Relaxed structures: Tl2ZrBr6

In Tl2ZrBr6, one Zr atom in 4 was replaced by Sc, Nb or Hf. All runs used one cell of 36 atoms, in which the atoms and the lattice relaxed.

Sc substituting for Zr in Tl2ZrBr6 (R-3), 1 in 4, relaxed in r2SCAN+rVV10:
{"group": "R-3", "cell": {"a": 14.746, "c": 18.011}, "sites": [["Br", "18f", 0.0123, 0.7794, 0.7355], ["Br", "18f", 0.0208, 0.7369, 0.2326], ["Br", "18f", 0.0369, 0.8692, 0.4117], ["Br", "18f", 0.0832, 0.1678, 0.9157], ["Sc", "3a", 0, 0, 0], ["Tl", "6c", 0, 0, 0.2566], ["Tl", "18f", 0.0261, 0.5084, 0.7439], ["Zr", "9e", 0, 0.5, 0]]}

Sc substituting for Zr in Tl2ZrBr6 (R-3), 1 in 4, relaxed in rVV10:
{"group": "R-3", "cell": {"a": 14.864, "c": 18.075}, "sites": [["Br", "18f", 0.013, 0.779, 0.7363], ["Br", "18f", 0.0187, 0.7375, 0.2327], ["Br", "18f", 0.0391, 0.8718, 0.4133], ["Br", "18f", 0.0839, 0.9156, 0.9151], ["Sc", "3a", 0, 0, 0], ["Tl", "6c", 0, 0, 0.2555], ["Tl", "18f", 0.0234, 0.5072, 0.7448], ["Zr", "9e", 0, 0.5, 0]]}

Nb substituting for Zr in Tl2ZrBr6 (R-3), 1 in 4, spin-polarized, relaxed in r2SCAN+rVV10:
{"group": "R-3", "cell": {"a": 14.817, "c": 17.913}, "sites": [["Br", "18f", 0.0106, 0.7781, 0.7375], ["Br", "18f", 0.0162, 0.7375, 0.2356], ["Br", "18f", 0.043, 0.8736, 0.415], ["Br", "18f", 0.0787, 0.1638, 0.9173], ["Nb", "3a", 0, 0, 0], ["Tl", "6c", 0, 0, 0.2664], ["Tl", "18f", 0.0179, 0.5033, 0.7485], ["Zr", "9e", 0, 0.5, 0]]}

Nb substituting for Zr in Tl2ZrBr6 (R-3), 1 in 4, spin-polarized, relaxed in rVV10:
{"group": "R-3", "cell": {"a": 14.938, "c": 17.961}, "sites": [["Br", "18f", 0.0109, 0.7794, 0.7383], ["Br", "18f", 0.0153, 0.7363, 0.2351], ["Br", "18f", 0.0425, 0.8732, 0.416], ["Br", "18f", 0.0789, 0.1653, 0.9173], ["Nb", "3a", 0, 0, 0], ["Tl", "6c", 0, 0, 0.2654], ["Tl", "18f", 0.0167, 0.5029, 0.7471], ["Zr", "9e", 0, 0.5, 0]]}

Hf substituting for Zr in Tl2ZrBr6 (R-3), 1 in 4, relaxed in r2SCAN+rVV10:
{"group": "R-3", "cell": {"a": 14.92, "c": 17.74}, "sites": [["Br", "18f", 0.0018, 0.2241, 0.2498], ["Br", "18f", 0.0034, 0.7252, 0.2481], ["Br", "18f", 0.0558, 0.1628, 0.9161], ["Br", "18f", 0.057, 0.8874, 0.4178], ["Hf", "3a", 0, 0, 0], ["Tl", "6c", 0, 0, 0.257], ["Tl", "18f", 0.0007, 0.5002, 0.7432], ["Zr", "9e", 0, 0.5, 0]]}

Hf substituting for Zr in Tl2ZrBr6 (R-3), 1 in 4, relaxed in rVV10:
{"group": "R-3", "cell": {"a": 15.063, "c": 17.755}, "sites": [["Br", "18f", 0.0017, 0.2229, 0.2488], ["Br", "18f", 0.0032, 0.7237, 0.2473], ["Br", "18f", 0.0545, 0.1631, 0.9151], ["Br", "18f", 0.0556, 0.8863, 0.4185], ["Hf", "3a", 0, 0, 0], ["Tl", "6c", 0, 0, 0.2602], ["Tl", "18f", 0.0007, 0.5002, 0.7401], ["Zr", "9e", 0, 0.5, 0]]}
